Relaxed structures: F-43m GaP(110) on Fm-3m ThO2(110)

3 cells of GaP(110) on 3 of ThO2(110), with [1-1-2] along [1-1-2]; the film is strained by +2.9% and +2.9% in the plane and −1.2% along its normal. The learned potential PET-MAD placed the film on the substrate, for up to three pairs of terminations. DFT then relaxed up to 6 Å on each side of the interface, with the rest of the substrate held and the rest of the film rigid, and the same atoms of each slab alone.

The interface (30 Ga, 60 O, 30 P and 30 Th atoms), relaxed in r2SCAN+rVV10:
150
Lattice="3.9524 5.5896 0 -7.9049 5.5896 0 0 0 51.2" pbc="T T F"
O 0 1.472 6.673
O -3.952 4.104 6.676
O 0 4.104 6.676
O -3.952 7.061 6.673
O 0 7.061 6.673
O -3.952 9.694 6.676
Th -1.971 2.789 6.779
Th -5.923 8.378 6.779
Th -1.971 8.378 6.779
Th -3.951 5.585 8.45
Th 0.002 5.585 8.45
Th -3.951 11.175 8.45
O -1.974 1.411 8.574
O -1.976 4.168 8.575
O 1.977 4.168 8.575
O -5.926 7 8.574
O -1.974 7 8.574
O -1.976 9.758 8.575
O -0.001 1.395 10.549
O -3.953 4.188 10.547
O -0.001 4.188 10.547
O -3.954 6.985 10.549
O -0.001 6.985 10.549
O -3.953 9.777 10.547
Th -1.974 2.793 10.568
Th -5.927 8.383 10.568
Th -1.974 8.383 10.568
Th 0 0 12.518
O -1.976 1.397 12.518
O -5.929 4.192 12.518
O -1.976 4.192 12.518
O 1.976 4.192 12.518
Th -3.952 5.59 12.518
Th 0 5.59 12.518
O -5.929 6.987 12.518
O -1.976 6.987 12.518
O 0 1.397 14.495
Th -1.976 2.795 14.495
Th 1.976 2.795 14.495
O -3.952 4.192 14.495
O 0 4.192 14.495
O -3.952 6.987 14.495
O 0 6.987 14.495
Th -1.976 8.384 14.495
O -3.952 9.782 14.495
Th 0 0 16.471
O -1.976 1.397 16.471
O -5.929 4.192 16.471
O -1.976 4.192 16.471
O 1.976 4.192 16.471
Th -3.952 5.59 16.471
Th 0 5.59 16.471
O -5.929 6.987 16.471
O -1.976 6.987 16.471
O 0 1.397 18.447
Th -1.976 2.795 18.447
Th 1.976 2.795 18.447
O -3.952 4.192 18.447
O 0 4.192 18.447
O -3.952 6.987 18.447
O 0 6.987 18.447
Th -1.976 8.384 18.447
O -3.952 9.782 18.447
O -1.92 1.381 20.445
O -5.935 4.208 20.423
O -1.972 4.196 20.394
O 1.973 4.183 20.409
Th -7.89 5.588 20.415
Th -3.945 5.572 20.431
Th -0.021 5.593 20.389
O -5.942 6.998 20.413
O -2.019 6.994 20.434
O 0.009 4.178 22.329
O -0.006 6.956 22.333
Th 1.966 2.835 22.358
O -3.895 4.142 22.361
O -4.041 9.778 22.369
Th -1.974 2.746 22.47
O -4.073 6.963 22.505
Th -1.968 8.422 22.456
O 0.144 1.343 22.588
O -5.966 4.513 24.035
O -1.924 4.208 24.245
Th -0.04 5.552 24.2
O 1.912 6.775 24.227
O -1.912 6.939 24.215
O 1.949 4.117 24.325
Th -3.822 5.567 24.344
Th 3.807 5.436 24.355
O -5.249 6.639 25.633
P -0.159 2.041 27.06
P -1.484 5.776 27.142
P -2.832 9.598 27.083
Ga -6.046 6.345 27.254
Ga -1.162 8.069 27.575
Ga 0.234 4.23 27.668
Ga -1.417 1.621 29.005
P -3.384 3.027 29.066
P 1.931 4.889 29.1
Ga -2.779 5.346 29.109
P -4.667 6.789 29.101
Ga -4.005 9.09 29.051
P -0.108 2.085 30.963
Ga 0.546 4.404 31.006
P -1.404 5.812 30.989
Ga -6.029 6.294 30.977
Ga -0.78 8.146 31
P -2.72 9.565 30.993
Ga -1.425 1.623 32.884
P -3.377 3.028 32.884
P 1.892 4.891 32.884
Ga -2.743 5.349 32.884
P -4.695 6.754 32.884
Ga -4.06 9.076 32.884
P -0.084 2.096 34.781
Ga 0.551 4.418 34.782
P -1.401 5.823 34.781
Ga -6.037 6.281 34.782
Ga -0.767 8.144 34.782
P -2.719 9.549 34.781
Ga -1.425 1.623 36.679
P -3.377 3.028 36.679
P 1.892 4.891 36.679
Ga -2.743 5.349 36.679
P -4.695 6.754 36.679
Ga -4.06 9.076 36.679
P -0.084 2.096 38.577
Ga 0.551 4.418 38.577
P -1.401 5.823 38.577
Ga -6.037 6.281 38.577
Ga -0.767 8.144 38.577
P -2.719 9.549 38.577
Ga -1.435 1.615 40.454
P -3.397 3.017 40.483
P 1.873 4.88 40.483
Ga -2.753 5.342 40.454
P -4.715 6.744 40.483
Ga -4.07 9.068 40.454
P -0.075 2.091 42.368
Ga 0.551 4.409 42.43
P -1.393 5.817 42.368
Ga -6.036 6.272 42.43
Ga -0.766 8.135 42.43
P -2.71 9.544 42.368
Ga -1.782 1.486 43.846
Ga -3.099 5.212 43.846
Ga -4.417 8.938 43.846
P -3.498 2.973 44.425
P 1.772 4.837 44.425
P -4.815 6.7 44.425

The strained slab of F-43m GaP(110) alone (30 Ga and 30 P atoms), relaxed in r2SCAN+rVV10:
60
Lattice="3.9524 5.5896 0 -7.9049 5.5896 0 0 0 30.72" pbc="T T F"
P -0.232 2.034 6.664
P -1.547 5.762 6.664
P -2.867 9.488 6.664
Ga 0.166 4.272 7.246
Ga -6.421 6.136 7.243
Ga -1.151 8.001 7.243
Ga -1.452 1.606 8.66
P -3.398 3.016 8.722
P 1.873 4.877 8.724
Ga -2.77 5.335 8.661
P -4.715 6.741 8.723
Ga -4.087 9.059 8.66
P -0.132 2.078 10.609
Ga 0.512 4.402 10.638
P -1.448 5.806 10.611
Ga -6.075 6.266 10.637
Ga -0.805 8.13 10.638
P -2.766 9.532 10.609
Ga -1.453 1.616 12.515
P -3.405 3.021 12.514
P 1.865 4.884 12.514
Ga -2.771 5.342 12.515
P -4.723 6.747 12.514
Ga -4.088 9.068 12.515
P -0.111 2.089 14.412
Ga 0.523 4.41 14.413
P -1.429 5.816 14.412
Ga -6.064 6.274 14.413
Ga -0.794 8.137 14.413
P -2.746 9.542 14.412
Ga -1.453 1.616 16.31
P -3.405 3.021 16.31
P 1.865 4.884 16.31
Ga -2.771 5.342 16.31
P -4.723 6.747 16.31
Ga -4.088 9.068 16.31
P -0.111 2.089 18.208
Ga 0.523 4.41 18.208
P -1.429 5.816 18.208
Ga -6.064 6.274 18.208
Ga -0.794 8.137 18.208
P -2.746 9.542 18.208
Ga -1.463 1.608 20.085
P -3.425 3.01 20.114
P 1.845 4.873 20.114
Ga -2.78 5.335 20.085
P -4.742 6.737 20.114
Ga -4.098 9.061 20.085
P -0.103 2.084 21.999
P -1.421 5.81 21.999
P -2.738 9.536 21.999
Ga 0.524 4.402 22.061
Ga -6.064 6.265 22.061
Ga -0.794 8.128 22.061
Ga -1.81 1.478 23.477
Ga -3.127 5.205 23.477
Ga -4.445 8.931 23.477
P -3.526 2.966 24.056
P 1.744 4.829 24.056
P -4.843 6.693 24.056
